Relaxed structures from a DFT study of these cases:
- an O vacancy with added N near the interface of orthorhombic Hf0.5Zr0.5O2(100) on amorphous SiO2
- an O vacancy near the interface of orthorhombic Hf0.5Zr0.5O2(100) on amorphous SiO2

They can include metastable forms and reference structures, such as a clean host or a free molecule. Learned potentials proposed many of the starting structures, and made any amorphous part.

A periodic cell (Hf25NO173Si37Zr25, charge +2, net moment 1 μB), relaxed in r2SCAN:
261
Lattice="11.3069 0 0 0.0483 11.343 0 0 0 25.8547" pbc="T T T"
O 9.672 7.979 0.001
O 11.185 10.264 0.012
O 6.729 1.05 0.154
O 2.861 5.985 0.182
O 4.936 7.63 0.225
O 9.297 1.873 0.3
O 0.316 6.752 0.332
O 7.251 8.818 0.254
O 4.854 4.08 0.42
O 2.437 10.896 0.357
Zr 2.429 1.823 0.923
Zr 9.102 4.106 0.941
Hf 1.076 4.934 0.894
Hf 3.542 9.265 1.021
Zr 11.285 8.599 1.168
Zr 4.641 5.817 1.287
Zr 6.825 10.675 1.26
Hf 10.47 0.594 1.422
Hf 5.916 2.754 1.363
Hf 8.225 7.386 1.398
O 8.796 10.716 1.744
O 4.251 1.567 1.777
O 10.909 3.679 1.829
O 6.59 6.176 1.863
O 1.849 8.434 1.882
O 7.693 3.31 2.44
O 2.033 3.408 2.426
O 5.323 10.086 2.419
O 0.935 1.082 2.463
O 8.895 5.598 2.591
O 9.911 7.918 2.556
O 6.495 1.013 2.748
O 3.242 5.587 2.696
O 4.156 7.923 2.658
O 11.042 10.222 2.688
O 5.293 3.993 3.026
O 0.711 6.112 2.958
O 7.48 8.656 2.981
O 9.792 1.598 3.12
O 3.005 10.72 3.061
Zr 4.598 0.501 3.612
Zr 0.268 2.842 3.599
Zr 7.053 5.104 3.645
Zr 2.413 7.322 3.602
Zr 9.264 9.69 3.706
Hf 7.957 1.803 4.014
Hf 3.426 4.066 4.016
Hf 10.309 6.292 4.002
Hf 5.637 8.587 3.958
Hf 1.253 10.876 3.985
O 3.482 1.97 4.478
O 10.331 4.224 4.526
O 5.814 6.526 4.481
O 1.238 8.785 4.521
O 8.086 11.088 4.545
O 0.508 1.278 5.062
O 7.302 3.544 5.075
O 2.747 5.809 5.145
O 9.567 8.085 5.058
O 5.056 10.335 5.063
O 1.671 3.553 5.239
O 8.463 5.821 5.225
O 6.173 1.289 5.34
O 3.931 8.082 5.28
O 10.7 10.381 5.295
O 4.678 4.244 5.731
O 0.166 6.51 5.747
O 6.952 8.809 5.697
O 9.168 1.998 5.79
O 2.45 11.067 5.76
Zr 2.297 1.795 6.284
Zr 9.12 4.075 6.282
Zr 4.567 6.341 6.274
Zr 0.064 8.624 6.266
Zr 6.854 10.884 6.28
Hf 10.378 0.622 6.628
Hf 5.867 2.876 6.646
Hf 8.123 7.415 6.573
Hf 3.644 9.672 6.621
Hf 1.369 5.13 6.652
O 6.428 6.225 7.12
O 4.138 1.72 7.208
O 10.954 3.962 7.198
O 1.905 8.566 7.176
O 8.677 10.835 7.206
O 0.831 1.126 7.667
O 7.626 3.433 7.73
O 3.143 5.657 7.724
O 9.876 7.954 7.655
O 5.401 10.243 7.723
O 8.793 5.68 7.849
O 2.005 3.39 7.942
O 4.264 7.982 7.89
O 11.033 10.208 7.875
O 6.536 1.156 7.982
O 7.499 8.555 8.345
O 5.244 3.952 8.433
O 0.751 6.262 8.38
O 3.058 10.792 8.428
O 9.771 1.753 8.483
Zr 4.726 0.662 8.942
Zr 6.94 5.222 8.894
Zr 2.469 7.453 8.895
Zr 9.202 9.722 8.881
Zr 0.198 2.889 8.953
Hf 10.211 6.407 9.18
Hf 1.215 10.802 9.194
Hf 7.925 1.951 9.324
Hf 3.424 4.074 9.332
Hf 5.681 8.718 9.279
O 5.712 6.651 9.704
O 1.2 8.769 9.766
O 10.334 4.351 9.869
O 3.502 1.974 9.973
O 8.264 11.289 10.011
O 0.539 1.192 10.226
O 9.608 8.124 10.232
O 2.717 5.844 10.286
O 7.325 3.703 10.418
O 8.406 5.951 10.389
O 10.677 10.352 10.427
O 5.072 10.488 10.414
O 6.15 1.488 10.581
O 1.616 3.538 10.64
O 3.867 8.243 10.585
O 7.011 9.008 10.921
O 4.665 4.322 11.051
O 11.32 6.585 11.125
O 2.266 10.876 11.156
O 9.093 2.171 11.269
Zr 2.248 1.571 11.545
Zr 9.058 4.291 11.536
Zr 4.461 6.431 11.451
Zr 11.317 8.678 11.545
Hf 10.2 0.537 11.638
Zr 6.785 11.055 11.578
Hf 8.147 7.534 11.747
Hf 1.247 5.246 11.867
Hf 5.952 3.095 12.084
O 6.383 6.364 12.183
Hf 3.693 9.717 12.204
N 1.913 8.433 12.444
O 10.904 3.986 12.527
O 0.371 1.51 12.695
O 8.544 10.921 12.712
O 3.008 5.868 12.842
O 9.644 8.421 12.807
O 3.671 0.877 12.867
O 8.818 5.868 12.984
O 6.258 1.312 13.096
O 4.66 7.809 13.147
O 5.44 10.413 13.145
O 10.875 10.476 13.072
O 7.481 3.873 13.223
O 1.967 3.279 13.285
Si 0.341 2.919 13.474
O 7.296 8.316 13.517
O 1.118 8.505 13.549
O 4.579 3.369 13.562
Si 6.121 7.268 13.593
Si 9.441 9.847 13.588
Si 4.991 0.537 13.798
O 0.85 5.789 13.85
Si 7.854 5.209 14.153
O 3.103 9.942 14.174
Si 3.234 3.463 14.41
Si 2.338 6.061 14.373
O 6.521 6.065 14.64
O 11.064 2.775 14.915
Si 2.162 8.914 14.918
O 9.069 9.739 15.128
O 2.991 4.843 15.2
O 2.688 7.409 15.181
O 4.924 0.738 15.405
O 2.91 2.268 15.45
O 8.751 5.001 15.465
O 0.308 0.361 15.943
Si 11.033 1.829 16.23
O 1.392 9.393 16.229
O 9.542 7.408 16.3
Si 4.168 1.834 16.381
O 5.026 3.219 16.531
O 9.475 1.648 16.603
Si 9.123 8.959 16.566
Si 9.434 5.832 16.695
Si 0.442 10.466 16.996
O 10.822 5.078 17.068
O 7.473 3.173 17.277
O 10.335 9.732 17.323
O 0.524 2.653 17.362
O 7.712 9.077 17.385
Si 6.016 3.664 17.742
O 3.739 1.364 17.867
Si 8.654 2.262 17.857
Si 11.073 3.867 18.14
O 6.075 5.237 18.142
O 8.609 5.71 18.056
O 0.998 11.086 18.384
O 8.008 1.053 18.694
O 9.691 3.195 18.693
Si 7.063 8.931 18.904
O 5.564 2.798 19.025
Si 7.332 5.865 19.004
O 5.452 9.078 19.194
Si 4.294 1.852 19.341
O 0.677 4.345 19.348
O 7.31 7.42 19.384
O 1.301 6.907 19.706
O 10.085 0.013 19.845
O 7.839 10.011 19.821
Si 8.492 0.116 19.919
Si 0.354 10.9 19.878
O 4.786 0.55 20.131
O 0.455 9.326 20.134
O 3.303 2.647 20.364
O 7.484 5.042 20.378
Si 1.186 5.441 20.387
O 3.051 8.795 20.405
Si 1.535 8.242 20.601
Si 4.663 8.803 20.614
O 2.655 5.09 20.924
O 1.041 0.388 21.047
O 5.102 4.327 21.198
O 8.108 0.847 21.288
O 5.124 7.431 21.35
Si 3.586 3.886 21.413
Si 4.731 0.165 21.71
Si 6.611 4.594 21.663
O 0.196 5.515 21.67
O 5.078 9.932 21.704
O 1.119 7.918 22.138
O 7.273 3.238 22.221
O 3.293 0.439 22.339
Si 7.306 1.643 22.41
Si 1.708 0.628 22.495
O 5.813 1.035 22.534
O 6.514 5.76 22.792
Si 0.462 6.603 22.844
Si 5.454 6.987 22.877
O 3.384 3.639 23.009
O 1.391 2.103 23.095
O 1.244 10.914 23.635
O 4.096 6.619 23.67
O 10.403 6.767 23.685
O 6.158 8.187 23.739
O 8.126 1.4 23.79
O 1.603 6.157 23.888
Si 2.495 2.817 24.087
Si 2.827 6.899 24.664
O 3.291 1.704 24.94
O 2.652 8.435 25.156
Si 5.875 8.651 25.24
Si 1.139 11.091 25.225
Si 7.927 1.891 25.284
Si 10.175 6.431 25.265
O 1.859 3.561 25.446
O 10.665 4.772 25.503
O 5.202 10.078 25.63
O 7.425 3.391 25.653
O 0.591 1.212 25.774
O 8.63 5.888 25.823

A periodic cell (Hf25NO173Si37Zr25, charge +4, net moment 1 μB), relaxed in r2SCAN:
261
Lattice="11.3069 0 0 0.0483 11.343 0 0 0 25.8547" pbc="T T T"
O 11.163 10.297 0.04
O 6.715 1.082 0.136
O 2.842 6.02 0.152
O 4.924 7.672 0.212
O 9.291 1.869 0.251
O 0.302 6.765 0.313
O 7.247 8.84 0.262
O 4.86 4.108 0.399
O 2.431 10.926 0.362
Zr 2.442 1.845 0.906
Zr 9.108 4.108 0.891
Hf 1.075 4.951 0.851
Hf 3.546 9.297 0.995
Zr 11.294 8.61 1.147
Zr 4.639 5.854 1.232
Zr 6.832 10.71 1.225
Hf 5.928 2.779 1.325
Hf 10.468 0.619 1.403
Hf 8.233 7.408 1.384
O 8.798 10.735 1.744
O 4.267 1.598 1.771
O 10.914 3.698 1.804
O 6.581 6.209 1.854
O 1.857 8.463 1.885
O 7.704 3.341 2.408
O 2.048 3.442 2.419
O 5.355 10.119 2.41
O 0.945 1.108 2.453
O 9.928 7.939 2.545
O 8.901 5.623 2.587
O 6.517 1.043 2.727
O 3.275 5.622 2.675
O 4.177 7.963 2.651
O 11.056 10.243 2.68
O 5.317 4.007 3.021
O 0.732 6.141 2.953
O 7.506 8.657 2.998
O 3.031 10.752 3.041
O 9.802 1.633 3.099
Zr 4.62 0.534 3.578
Zr 0.288 2.873 3.558
Zr 7.063 5.133 3.604
Zr 2.432 7.348 3.572
Zr 9.278 9.714 3.673
Hf 5.658 8.617 3.931
Hf 1.274 10.905 3.948
Hf 7.972 1.84 3.969
Hf 3.45 4.099 3.981
Hf 10.325 6.318 3.972
O 3.502 2.005 4.461
O 10.355 4.257 4.513
O 5.848 6.558 4.493
O 1.282 8.817 4.53
O 8.119 11.126 4.532
O 0.533 1.307 5.028
O 5.096 10.366 5.042
O 7.333 3.582 5.056
O 2.783 5.841 5.133
O 9.602 8.112 5.052
O 1.688 3.594 5.224
O 8.486 5.854 5.24
O 6.193 1.33 5.318
O 3.958 8.115 5.276
O 10.722 10.405 5.269
O 4.714 4.283 5.718
O 0.197 6.546 5.737
O 6.987 8.839 5.715
O 2.494 11.104 5.732
O 9.19 2.041 5.758
Zr 2.321 1.83 6.224
Zr 9.159 4.107 6.241
Zr 4.619 6.37 6.234
Zr 0.089 8.654 6.224
Zr 6.9 10.921 6.236
Hf 10.39 0.654 6.562
Hf 5.93 2.928 6.596
Hf 1.398 5.171 6.615
Hf 8.166 7.45 6.556
Hf 3.698 9.717 6.578
O 4.172 1.81 7.191
O 10.978 4.029 7.188
O 6.468 6.276 7.162
O 1.939 8.64 7.206
O 8.708 10.863 7.198
O 0.839 1.157 7.597
O 7.681 3.482 7.73
O 3.171 5.691 7.711
O 9.91 7.995 7.654
O 5.454 10.277 7.69
O 11.069 10.222 7.845
O 2.02 3.412 7.916
O 8.855 5.726 7.894
O 4.336 8.002 7.874
O 6.585 1.212 7.955
O 9.799 1.8 8.421
O 5.315 4.002 8.414
O 0.783 6.354 8.388
O 7.572 8.573 8.4
O 3.114 10.869 8.381
Zr 4.781 0.736 8.849
Zr 2.501 7.508 8.828
Zr 0.183 2.938 8.9
Zr 7.037 5.244 8.878
Zr 9.26 9.771 8.865
Hf 1.237 10.913 9.081
Hf 3.488 4.07 9.216
Hf 10.239 6.505 9.198
Hf 5.758 8.738 9.226
Hf 7.976 1.976 9.316
O 5.811 6.652 9.8
O 10.495 4.508 9.935
O 1.343 8.839 9.893
O 3.599 2.025 9.967
O 8.294 11.303 10
O 0.658 1.295 10.109
O 2.764 5.85 10.252
O 9.698 8.203 10.269
O 5.155 10.542 10.293
O 7.383 3.75 10.433
O 10.745 10.464 10.397
O 8.43 6.041 10.483
O 4.003 8.263 10.49
O 6.26 1.522 10.636
O 1.674 3.58 10.575
O 4.694 4.336 11.019
O 2.259 11.011 10.98
O 9.307 2.288 11.091
O 6.971 8.987 11.081
Zr 4.504 6.348 11.329
O 0.22 6.714 11.256
Zr 2.227 1.674 11.452
Zr 9.132 4.333 11.507
Zr 11.328 8.791 11.483
Hf 10.098 0.534 11.706
Hf 1.359 5.212 11.723
Hf 3.787 9.989 11.688
Zr 6.916 11.068 11.683
Hf 8.024 7.521 11.996
Hf 6.029 3.068 12.098
O 6.124 6.272 12.5
O 0.357 1.592 12.612
O 11.024 4.195 12.662
O 8.552 11.305 12.668
O 3.518 0.722 12.84
O 9.648 8.332 12.827
O 3.077 8.441 12.832
O 2.835 5.995 12.925
O 8.797 5.779 13.036
O 10.918 10.343 13.037
O 6.101 1.27 13.123
N 1.933 9.046 13.076
O 5.282 10.325 13.081
O 7.701 3.642 13.227
O 1.991 3.396 13.264
Si 0.383 2.953 13.467
O 4.572 3.377 13.483
Si 4.853 0.45 13.779
O 7.167 8.017 13.812
Si 6.16 6.822 14.088
Si 10.097 9.327 14.051
Si 8.112 4.902 14.255
O 2.059 9.713 14.274
Si 3.271 3.509 14.398
Si 3.195 6.362 14.528
O 4.647 7.065 14.563
O 11.227 8.454 14.831
O 11.156 2.716 14.899
O 6.773 5.564 14.889
O 8.971 9.652 15.135
O 3.147 4.901 15.192
O 2.16 7.285 15.318
O 4.707 0.59 15.38
O 2.881 2.321 15.409
Si 1.389 8.685 15.431
O 9.141 4.835 15.475
O 0.3 0.277 16.013
Si 11.088 1.798 16.237
Si 4.075 1.762 16.378
O 9.519 1.669 16.545
O 5.062 3.052 16.505
O 9.364 7.35 16.463
Si 8.968 8.933 16.629
Si 9.48 5.763 16.806
O 1.401 9.417 16.844
Si 0.257 10.531 17.244
O 0.584 2.683 17.316
O 7.483 3.005 17.348
O 10.907 5.157 17.279
O 7.524 9.106 17.35
O 10.152 9.742 17.4
Si 6.014 3.491 17.764
O 3.595 1.337 17.858
Si 8.735 2.156 17.874
O 8.525 5.477 18.039
Si 11.136 3.821 18.205
O 6.014 5.064 18.159
O 0.464 0.086 18.548
O 8.258 0.84 18.651
O 9.759 3.103 18.707
Si 6.922 8.863 18.87
O 5.526 2.616 19.022
Si 7.265 5.751 18.986
O 7.227 7.329 19.221
O 5.328 9 19.184
Si 4.184 1.781 19.349
O 0.74 4.214 19.443
O 1.251 6.847 19.69
O 7.674 9.909 19.835
O 0.584 9.352 19.922
Si 8.436 11.315 20.005
O 4.603 0.459 20.141
Si 0.19 10.896 20.056
O 3.254 2.649 20.366
O 7.463 5.037 20.413
Si 1.181 5.398 20.418
O 9.953 11.022 20.394
Si 1.494 8.203 20.55
O 3.031 8.685 20.491
Si 4.632 8.754 20.648
O 2.661 5.119 20.969
O 0.958 0.399 21.133
O 7.804 0.871 21.181
O 5.095 4.307 21.153
Si 3.58 3.888 21.404
O 5.178 7.402 21.355
Si 4.642 0.119 21.733
Si 6.578 4.585 21.688
O 0.175 5.489 21.687
O 5.053 9.898 21.724
O 0.936 7.971 22.059
O 7.209 3.235 22.283
O 3.219 0.358 22.399
Si 7.166 1.638 22.409
Si 1.656 0.624 22.553
O 5.666 1.059 22.562
O 6.472 5.722 22.842
Si 0.392 6.635 22.81
Si 5.46 6.985 22.892
O 3.405 3.64 23.006
O 1.387 2.112 23.137
O 8.056 1.345 23.747
O 4.078 6.677 23.672
O 10.342 6.776 23.667
O 6.187 8.181 23.743
O 1.172 10.905 23.67
O 1.567 6.255 23.848
Si 2.518 2.83 24.082
Si 2.797 6.952 24.64
O 3.316 1.726 24.95
Si 7.919 1.893 25.229
Si 10.158 6.449 25.245
O 2.624 8.48 25.164
Si 5.883 8.677 25.224
Si 1.12 11.111 25.245
O 1.875 3.581 25.437
O 10.662 4.786 25.472
O 7.436 3.401 25.608
O 5.208 10.107 25.611
O 0.591 1.242 25.782
O 8.624 5.904 25.823
O 9.667 8 25.847

A periodic cell (Hf25NO173Si37Zr25, charge +2, net moment 1 μB), relaxed in r2SCAN:
261
Lattice="11.3069 0 0 0.0483 11.343 0 0 0 25.8547" pbc="T T T"
O 9.681 8.014 0.003
O 11.178 10.297 0.033
O 6.727 1.091 0.155
O 2.866 6.021 0.182
O 4.945 7.664 0.22
O 9.303 1.899 0.278
O 0.322 6.785 0.326
O 7.262 8.853 0.25
O 4.872 4.124 0.404
O 2.44 10.926 0.367
Zr 2.433 1.858 0.932
Zr 9.112 4.134 0.927
Hf 1.085 4.97 0.891
Hf 3.559 9.304 1.018
Zr 11.301 8.627 1.173
Zr 6.838 10.711 1.248
Zr 4.654 5.855 1.28
Hf 10.473 0.633 1.42
Hf 5.925 2.795 1.351
Hf 8.238 7.426 1.397
O 8.804 10.757 1.74
O 4.263 1.616 1.774
O 10.917 3.711 1.817
O 6.598 6.224 1.865
O 1.868 8.471 1.881
O 7.703 3.351 2.427
O 2.043 3.453 2.425
O 5.337 10.125 2.401
O 0.947 1.122 2.454
O 8.904 5.637 2.592
O 9.925 7.955 2.554
O 6.503 1.052 2.744
O 3.258 5.629 2.692
O 4.18 7.961 2.651
O 11.055 10.26 2.684
O 0.726 6.153 2.945
O 5.311 4.047 3.014
O 7.498 8.7 2.976
O 3.026 10.765 3.036
O 9.801 1.644 3.107
Zr 4.609 0.545 3.601
Zr 0.28 2.888 3.592
Zr 7.072 5.148 3.636
Zr 2.437 7.363 3.6
Zr 9.282 9.731 3.701
Hf 5.659 8.634 3.945
Hf 7.966 1.851 4
Hf 3.446 4.116 4.014
Hf 10.328 6.332 3.994
Hf 1.274 10.919 3.969
O 3.509 2.026 4.464
O 10.349 4.273 4.517
O 5.854 6.579 4.49
O 1.272 8.833 4.518
O 8.115 11.14 4.534
O 0.529 1.32 5.029
O 9.592 8.127 5.048
O 5.095 10.381 5.039
O 7.321 3.598 5.068
O 2.775 5.855 5.143
O 1.688 3.601 5.232
O 8.489 5.868 5.247
O 6.201 1.346 5.344
O 3.95 8.13 5.255
O 10.726 10.417 5.273
O 4.714 4.301 5.72
O 0.203 6.564 5.718
O 6.982 8.857 5.699
O 2.506 11.126 5.718
O 9.19 2.061 5.756
Zr 2.323 1.845 6.262
Zr 9.137 4.124 6.283
Zr 4.614 6.396 6.257
Zr 0.091 8.662 6.251
Zr 6.889 10.937 6.273
Hf 10.38 0.67 6.584
Hf 5.91 2.945 6.644
Hf 1.384 5.183 6.646
Hf 8.151 7.469 6.578
Hf 3.694 9.73 6.596
O 4.165 1.828 7.2
O 10.963 4.04 7.186
O 6.462 6.291 7.158
O 1.953 8.651 7.183
O 8.702 10.892 7.191
O 0.837 1.167 7.595
O 9.897 8.008 7.63
O 7.666 3.495 7.742
O 3.164 5.709 7.708
O 5.436 10.303 7.695
O 4.37 8.002 7.83
O 11.057 10.236 7.833
O 2.007 3.44 7.932
O 8.827 5.746 7.909
O 6.559 1.224 7.985
O 0.756 6.372 8.336
O 9.781 1.813 8.408
O 5.298 4.053 8.429
O 7.553 8.626 8.373
O 3.096 10.887 8.357
Zr 2.541 7.49 8.829
Zr 4.755 0.734 8.908
Zr 0.189 2.93 8.919
Zr 6.994 5.305 8.933
Zr 9.256 9.774 8.878
Hf 1.232 10.887 9.103
Hf 10.243 6.505 9.208
Hf 7.958 2.004 9.334
Hf 3.478 4.121 9.294
Hf 5.742 8.765 9.271
O 1.276 8.81 9.822
O 10.493 4.492 9.933
O 5.922 6.765 9.883
O 3.569 2.034 9.977
O 8.3 11.328 10.02
O 0.617 1.273 10.102
O 9.687 8.208 10.212
O 2.555 5.848 10.258
O 5.098 10.56 10.341
O 7.344 3.781 10.447
O 3.915 8.321 10.376
O 10.734 10.439 10.383
O 8.452 6.033 10.492
O 6.233 1.559 10.643
O 1.628 3.531 10.599
O 2.258 11.007 10.96
O 9.276 2.289 11.072
O 4.605 4.333 11.055
O 6.958 9.04 11.091
O 0.096 6.673 11.234
Zr 4.332 6.426 11.361
Zr 2.195 1.632 11.464
Zr 9.114 4.333 11.509
Zr 0.049 8.74 11.465
Hf 10.033 0.499 11.666
Hf 1.271 5.182 11.72
Zr 6.857 11.104 11.696
Hf 3.703 9.899 11.829
Hf 7.911 7.49 11.978
Hf 5.972 3.14 12.111
O 6.09 6.126 12.483
O 0.276 1.535 12.613
O 10.961 4.138 12.684
N 2.079 8.777 12.746
O 8.513 11.298 12.685
O 3.353 8.117 12.775
O 9.543 8.354 12.764
O 3.48 0.726 12.886
O 2.73 5.806 12.964
O 8.802 5.785 13.041
O 10.916 10.316 12.981
O 6.061 1.316 13.116
O 5.286 10.349 13.127
O 7.718 3.628 13.231
O 1.936 3.266 13.281
Si 0.322 2.888 13.468
O 4.525 3.372 13.544
Si 4.836 0.476 13.787
O 7.046 7.944 13.788
Si 10.068 9.312 13.974
O 2.162 9.595 13.963
Si 6.102 6.687 14.055
Si 8.143 4.886 14.246
Si 3.189 3.457 14.412
Si 3.134 6.255 14.515
O 4.627 6.842 14.652
O 11.242 8.45 14.7
O 11.098 2.71 14.919
O 6.813 5.513 14.914
O 8.997 9.631 15.127
O 2.997 4.819 15.243
Si 1.455 8.684 15.166
O 2.12 7.235 15.251
O 4.742 0.613 15.4
O 2.846 2.265 15.45
O 9.189 4.829 15.466
O 0.309 0.302 15.974
Si 11.05 1.788 16.245
Si 4.079 1.766 16.385
O 5.021 3.093 16.515
O 9.445 7.348 16.457
O 9.492 1.609 16.601
Si 9.066 8.931 16.618
O 1.524 9.447 16.577
Si 9.511 5.761 16.787
Si 0.404 10.491 17.132
O 7.466 3.07 17.285
O 10.914 5.14 17.311
O 0.532 2.644 17.36
O 7.646 9.116 17.395
O 10.292 9.72 17.354
Si 5.999 3.55 17.733
O 3.644 1.332 17.881
Si 8.668 2.184 17.867
O 8.527 5.508 18.011
O 6.013 5.12 18.148
Si 11.101 3.802 18.232
O 0.813 11.269 18.48
O 8.062 0.938 18.679
O 9.701 3.111 18.717
Si 7.004 8.881 18.895
O 5.546 2.685 19.017
Si 7.281 5.774 18.972
O 5.402 9.023 19.197
Si 4.237 1.801 19.349
O 7.278 7.345 19.27
O 0.694 4.186 19.486
O 1.241 6.828 19.709
O 7.755 9.931 19.867
Si 8.417 0.031 19.968
O 0.512 9.307 20.032
Si 0.284 10.888 19.972
O 4.702 0.494 20.146
O 10.041 11.204 20.084
O 3.283 2.637 20.375
O 7.466 5.025 20.386
Si 1.169 5.377 20.436
O 3.041 8.69 20.412
Si 1.511 8.183 20.565
Si 4.644 8.757 20.628
O 2.657 5.095 20.961
O 0.988 0.375 21.115
O 5.096 4.314 21.173
O 7.957 0.831 21.266
Si 3.585 3.877 21.418
O 5.163 7.405 21.357
Si 4.679 0.131 21.731
Si 6.593 4.582 21.672
O 0.188 5.479 21.722
O 5.029 9.897 21.72
O 1.05 7.925 22.101
O 7.229 3.224 22.246
O 3.251 0.409 22.373
Si 7.229 1.63 22.427
Si 1.678 0.632 22.54
O 5.737 1.025 22.563
O 6.502 5.733 22.815
Si 0.442 6.614 22.85
Si 5.468 6.982 22.892
O 3.402 3.635 23.017
O 1.387 2.119 23.122
O 4.098 6.646 23.677
O 10.385 6.795 23.687
O 6.185 8.183 23.742
O 1.212 10.917 23.668
O 8.091 1.383 23.783
O 1.601 6.208 23.889
Si 2.504 2.832 24.098
Si 2.829 6.938 24.667
O 3.298 1.721 24.953
O 2.659 8.473 25.156
Si 5.889 8.678 25.232
Si 1.135 11.118 25.25
Si 7.928 1.917 25.269
Si 10.177 6.465 25.268
O 1.872 3.59 25.45
O 10.672 4.806 25.497
O 7.438 3.422 25.632
O 5.215 10.108 25.609
O 0.595 1.245 25.779
O 8.634 5.922 25.826
